Relaxed point defects in YB2 (P6/mmm)

Each is one defect in a periodic cell, named by the atoms that it adds and removes. Nearby atoms may have rearranged, and its site needn't be the most stable one. Unless it was free, the lattice is the bulk crystal's, which may come from another functional.

Si in place of one B atom (B35SiY18), relaxed in r2SCAN:
54
Lattice="4.9484 -2.857 -7.7318 0 5.7139 -7.7318 4.9484 2.857 7.7318" pbc="T T T"
Y 4.948 2.816 -11.55
B 4.948 -0.952 -9.655
B 4.948 0.946 -9.661
B 3.291 1.908 -9.666
B 6.606 1.908 -9.666
B 3.293 3.806 -9.665
B 6.604 3.806 -9.665
B 1.648 4.753 -9.666
B 4.948 4.762 -9.678
B 8.248 4.753 -9.666
Y 1.649 2.857 -7.725
Y 4.948 2.868 -7.747
Y 8.248 2.857 -7.725
Si 4.948 -0.952 -5.799
B 4.948 1.095 -5.798
B 3.302 1.928 -5.8
B 6.595 1.928 -5.8
B 3.301 3.81 -5.799
B 6.596 3.81 -5.799
B 1.671 4.753 -5.8
B 4.948 4.762 -5.803
B 8.225 4.753 -5.8
Y 1.652 2.858 -3.868
Y 4.948 2.871 -3.855
Y 8.245 2.858 -3.868
Y 3.311 5.707 -3.855
Y 6.586 5.707 -3.855
Y 3.263 0.021 -3.818
Y 6.634 0.021 -3.818
B 1.644 0.956 -1.929
B 4.948 0.96 -1.933
B 8.253 0.956 -1.929
B 3.306 1.91 -1.934
B 6.591 1.91 -1.934
B 3.306 3.813 -1.933
B 6.591 3.813 -1.933
B 4.948 4.762 -1.931
B 4.948 6.659 -1.933
Y 3.308 -0.005 -0.016
Y 6.589 -0.005 -0.016
Y 1.686 2.878 -0.048
Y 4.948 2.858 0.007
Y 8.211 2.878 -0.048
Y 4.948 8.529 -0.048
B 1.773 0.881 1.934
B 8.124 0.881 1.934
B 4.948 0.95 1.933
B 3.318 1.89 1.932
B 6.579 1.89 1.932
B 3.298 3.809 1.935
B 6.598 3.809 1.935
B 4.948 4.762 1.935
B 4.948 6.667 1.935
Y 4.948 2.854 3.864
